Relaxed surfaces of Nb5Si3 (I4/mcm)

Miller indices refer to the conventional cell with roughly a = 10.0 Å, c = 5.1 Å. A slab's termination, or an adsorbate's site, needn't be the most stable one. Unless it was free, the lattice is the bulk crystal's, which may come from another functional.

A (321) slab (50 Nb and 30 Si atoms), relaxed in r2SCAN:
80
Lattice="7.5437 0 0 3.2955 13.8811 0 0 0 26.1218" pbc="T T F"
Si 3.228 4.312 7.509
Si 6.308 6.665 7.539
Nb 7.93 13.475 7.576
Si 2.039 0.101 7.787
Nb 7.787 8.864 7.837
Nb 1.094 2.803 7.904
Nb 5.893 11.306 7.921
Nb 8.654 5.761 8.287
Nb 2.939 9.734 8.361
Si 6.334 1.531 8.549
Nb 5.734 4.297 8.568
Si 5.357 8.76 8.553
Nb 3.779 1.818 8.7
Nb 3.825 6.618 8.737
Nb 3.198 12.725 8.712
Si 8.378 11.39 8.863
Si 9.18 8.082 9.828
Nb 2.896 3.814 10.044
Si 4.549 10.827 10.029
Nb 6.156 12.94 10.142
Nb 0.939 1.37 10.164
Si 7.809 4.237 10.215
Nb 6.737 7.008 10.188
Nb 6.944 9.867 10.592
Nb 8.875 13.792 10.611
Si 4.691 5.535 10.996
Nb 4.044 8.419 11.018
Nb 5.724 2.839 11.055
Nb 9.71 10.734 11.134
Nb 2.065 5.902 11.231
Si 3.734 12.857 11.243
Si 3.361 1.6 11.37
Si 7.515 12.213 12.272
Si 7.125 1.038 12.447
Nb 8.759 7.963 12.441
Nb 1.117 3.185 12.552
Nb 5.095 11.058 12.606
Nb 6.784 5.469 12.652
Si 6.134 8.351 12.673
Nb 3.87 4 13.044
Nb 1.975 0.097 13.077
Si 3.006 9.628 13.448
Nb 4.045 6.921 13.516
Nb 9.9 12.509 13.47
Nb 4.727 0.913 13.569
Si 6.263 3.06 13.675
Nb 7.924 10.015 13.681
Si 1.625 5.766 13.85
Si 2.484 2.497 14.751
Si 5.406 5.121 14.879
Nb 7.075 12.076 14.891
Nb 6.974 7.245 14.988
Nb 7.664 1.259 15.067
Nb 5.096 9.559 15.103
Si 4.449 12.443 15.126
Nb 7.809 4.186 15.511
Nb 2.196 8.112 15.53
Nb 9.947 10.97 15.934
Si 8.874 13.741 15.907
Nb 4.905 2.727 15.958
Nb 2.984 5.038 15.98
Nb 2.949 0.284 16.078
Si 4.591 7.151 16.093
Si 7.504 9.896 16.294
Si 8.306 6.589 17.259
Nb 2.066 2.279 17.421
Nb 5.942 5.254 17.409
Nb 5.315 11.36 17.385
Si 7.054 2.567 17.573
Si 3.783 9.219 17.569
Nb 3.406 13.682 17.554
Nb 6.2 8.244 17.761
Nb 8.029 12.217 17.834
Nb 4.75 1.295 18.218
Nb 3.247 6.672 18.201
Si 3.806 3.997 18.335
Nb 8.897 9.114 18.284
Nb 1.21 4.504 18.545
Si 2.832 11.313 18.583
Si 5.912 13.666 18.612

A (301) slab (40 Nb and 24 Si atoms), relaxed in r2SCAN with the first 24 atoms held:
64
Lattice="10.0497 0 0 5.0248 9.1068 0 0 0 25.7554" pbc="T T F"
Si 13.421 8.856 10.924
Si 11.703 5.796 10.961
Nb 10.815 8.554 11.381
Nb 7.225 2.35 11.581
Si 5.025 3.828 11.641
Nb 10.05 3.828 11.641
Nb 7.225 5.306 11.702
Nb 5.79 8.209 11.901
Si 1.653 1.86 12.321
Si 8.397 7.907 12.358
Nb 4.26 1.558 12.778
Nb 2.824 4.462 12.978
Si 5.025 5.94 13.038
Nb 10.05 5.94 13.038
Nb 12.874 7.417 13.098
Nb 9.285 1.214 13.298
Si 8.397 3.972 13.718
Si 6.678 0.912 13.755
Nb 5.79 3.67 14.175
Nb 7.225 6.573 14.375
Si 5.025 8.051 14.435
Nb 10.05 8.051 14.435
Nb 2.2 0.422 14.495
Nb 10.815 3.326 14.695
Si 10.053 6.654 7.379
Nb 5.355 6.365 7.475
Nb 7.886 5.307 7.646
Nb 7.741 8.129 7.695
Nb 4.068 2.25 7.951
Si 1.603 1.557 8.186
Si 3.381 4.837 8.216
Nb 10.809 4.313 8.604
Si 10.13 8.85 8.583
Nb 12.242 7.231 8.787
Nb 5.011 8.549 8.801
Nb 7.257 1.178 9.006
Nb 5.785 4.053 9.199
Si 8.399 3.741 9.617
Si 6.687 6.783 9.644
Nb 9.313 6.507 9.965
Nb 2.88 0.199 10.197
Si 5.047 1.703 10.239
Nb 10.036 1.679 10.21
Nb 2.826 3.194 10.277
Nb 4.245 6.123 10.531
Si 11.698 6.094 15.084
Si 3.362 3.028 15.158
Nb 4.252 5.736 15.549
Si 10.055 1.065 15.844
Nb 12.885 8.662 15.775
Nb 4.985 1.13 15.869
Nb 7.874 2.637 16.001
Nb 9.363 5.409 16.145
Si 6.682 5.006 16.416
Si 8.415 8.088 16.518
Nb 5.794 7.807 16.843
Nb 2.245 1.554 17.038
Nb 12.174 4.6 17.107
Nb 4.917 3.372 17.239
Nb 10.939 7.687 17.313
Si 10.102 3.045 17.392
Si 6.661 1.131 17.785
Si 13.477 6.944 17.876
Nb 9.066 0.417 18.122
